Relaxed surfaces of N3Ti4Si2 (P63/mmc)

Miller indices refer to the conventional cell with roughly a = 3.0 Å, c = 26.8 Å. A slab's termination, or an adsorbate's site, needn't be the most stable one. Unless it was free, the lattice is the bulk crystal's, which may come from another functional.

A (0001) slab (12 N, 8 Si and 16 Ti atoms), relaxed in RPBE:
36
Lattice="3.0109 0 0 0 5.2151 0 0 0 39.5987" pbc="T T F"
Si 3.008 3.819 7.137
Si 1.502 0.61 7.254
Ti 1.502 2.601 9.22
Ti 3.008 5.209 9.42
N 3.008 1.761 10.449
N 1.502 4.317 10.497
Ti 1.502 0.881 11.721
Ti 3.008 3.448 11.7
N 1.502 2.603 12.97
N 3.008 5.21 12.97
Ti 3.008 1.735 14.226
Ti 1.502 4.344 14.228
N 1.502 0.863 15.446
N 3.008 3.475 15.446
Ti 1.502 2.603 16.625
Ti 3.008 5.21 16.63
Si 3.008 1.736 18.614
Si 1.502 4.341 18.615
Si 3.008 1.734 20.945
Si 1.502 4.344 20.946
Ti 1.502 2.603 22.931
Ti 3.008 5.21 22.936
N 1.502 0.867 24.115
N 3.008 3.471 24.114
Ti 3.008 1.736 25.333
Ti 1.502 4.343 25.334
N 1.502 2.602 26.591
N 3.008 5.211 26.591
Ti 3.008 3.489 27.84
Ti 1.502 0.841 27.86
N 3.008 1.71 29.063
N 1.502 4.368 29.111
Ti 1.502 2.602 30.14
Ti 3.008 5.209 30.341
Si 3.008 3.218 32.306
Si 1.502 1.211 32.424

A (0001) slab with CO added as an adsorbate (1 C, 24 N, 1 O, 16 Si and 32 Ti atoms), relaxed in RPBE with the first 36 atoms held:
74
Lattice="3.0109 5.2151 0 -3.0109 5.2151 0 0 0 39.5987" pbc="T T F"
Si -0.003 3.819 5.887
Si -0.003 9.034 5.887
Si -1.509 5.825 6.004
Si 1.502 5.825 6.004
Ti -1.509 7.816 7.97
Ti 1.502 7.816 7.97
Ti -0.003 5.209 8.17
Ti 3.008 5.209 8.17
N -0.003 1.761 9.199
N -1.509 4.317 9.247
N 1.502 4.317 9.247
N -0.003 6.976 9.199
Ti -0.003 3.448 10.45
Ti -1.509 6.096 10.471
Ti 1.502 6.096 10.471
Ti -0.003 8.663 10.45
N 1.502 2.603 11.72
N -0.003 5.21 11.72
N 3.008 5.21 11.72
N 1.502 7.819 11.72
Ti -0.003 1.735 12.976
Ti -1.509 4.344 12.978
Ti 1.502 4.344 12.978
Ti -0.003 6.95 12.976
N -0.003 3.475 14.196
N -1.509 6.078 14.196
N 1.502 6.078 14.196
N -0.003 8.69 14.196
Ti 1.502 2.603 15.375
Ti -0.003 5.21 15.38
Ti 3.008 5.21 15.38
Ti 1.502 7.818 15.375
Si -0.003 1.736 17.364
Si -1.509 4.341 17.365
Si 1.502 4.341 17.365
Si -0.003 6.951 17.364
Si -0.009 1.737 19.699
Si -1.512 4.335 19.7
Si 1.503 4.346 19.7
Si -0.003 6.945 19.699
Ti 1.501 2.603 21.688
Ti -0.004 5.21 21.689
Ti 3.006 5.209 21.689
Ti 1.503 7.819 21.688
N -0.005 3.47 22.87
N -1.508 6.08 22.871
N 1.501 6.079 22.869
N -0.005 8.687 22.869
Ti -0.005 1.735 24.091
Ti -1.508 4.338 24.09
Ti 1.5 4.34 24.093
Ti -0.004 6.948 24.083
N 1.501 2.604 25.347
N -0.003 5.208 25.346
N 3.01 5.212 25.344
N 1.501 7.816 25.345
Ti -0.005 3.472 26.619
Ti -1.508 6.076 26.609
Ti 1.502 6.07 26.607
Ti -0.011 8.692 26.604
N 0.001 1.712 27.834
N -1.521 4.361 27.841
N 1.523 4.352 27.843
N -0.019 6.935 27.817
Ti -1.506 2.609 28.912
Ti 1.501 2.616 28.987
Ti 0.014 5.194 29.008
Ti 0.001 0.001 29.079
Si -0.194 3.334 31.071
Si 1.471 6.259 31.089
Si -0.02 8.592 31.054
Si -0.952 6.36 31.153
C 2.931 5.178 31.552
O -2.022 5.745 32.309

A (0001) slab (24 N, 16 Si and 32 Ti atoms), relaxed in RPBE with the first 36 atoms held:
72
Lattice="3.0109 5.2151 0 -3.0109 5.2151 0 0 0 39.5987" pbc="T T F"
Si -0.003 3.819 5.887
Si -0.003 9.034 5.887
Si -1.509 5.825 6.004
Si 1.502 5.825 6.004
Ti -1.509 7.816 7.97
Ti 1.502 7.816 7.97
Ti -0.003 5.209 8.17
Ti 3.008 5.209 8.17
N -0.003 1.761 9.199
N -1.509 4.317 9.247
N 1.502 4.317 9.247
N -0.003 6.976 9.199
Ti -0.003 3.448 10.45
Ti -1.509 6.096 10.471
Ti 1.502 6.096 10.471
Ti -0.003 8.663 10.45
N 1.502 2.603 11.72
N -0.003 5.21 11.72
N 3.008 5.21 11.72
N 1.502 7.819 11.72
Ti -0.003 1.735 12.976
Ti -1.509 4.344 12.978
Ti 1.502 4.344 12.978
Ti -0.003 6.95 12.976
N -0.003 3.475 14.196
N -1.509 6.078 14.196
N 1.502 6.078 14.196
N -0.003 8.69 14.196
Ti 1.502 2.603 15.375
Ti -0.003 5.21 15.38
Ti 3.008 5.21 15.38
Ti 1.502 7.818 15.375
Si -0.003 1.736 17.364
Si -1.509 4.341 17.365
Si 1.502 4.341 17.365
Si -0.003 6.951 17.364
Si -0.015 1.724 19.698
Si -1.52 4.333 19.698
Si 1.491 4.328 19.699
Si -0.018 6.938 19.698
Ti 1.487 2.591 21.691
Ti -0.018 5.198 21.687
Ti 2.991 5.198 21.687
Ti 1.487 7.805 21.687
N -0.021 3.458 22.869
N -1.525 6.066 22.868
N 1.486 6.068 22.867
N -0.017 8.673 22.869
Ti -0.023 1.715 24.088
Ti -1.526 4.328 24.087
Ti 1.485 4.327 24.088
Ti -0.018 6.929 24.088
N 1.485 2.588 25.343
N -0.025 5.196 25.344
N 2.994 5.196 25.345
N 1.485 7.804 25.346
Ti -0.007 3.462 26.611
Ti -1.527 6.085 26.61
Ti 1.484 6.052 26.598
Ti -0.034 8.677 26.611
N 0 1.725 27.829
N -1.526 4.339 27.816
N -0.043 6.941 27.83
N 1.485 4.304 27.87
Ti -0.012 5.182 28.95
Ti 2.981 5.182 28.951
Ti 1.485 7.788 28.957
Ti 1.485 2.573 29.101
Si -0.33 3.751 31.147
Si 0.284 8.969 31.146
Si -0.342 1.328 31.176
Si 0.292 6.542 31.176
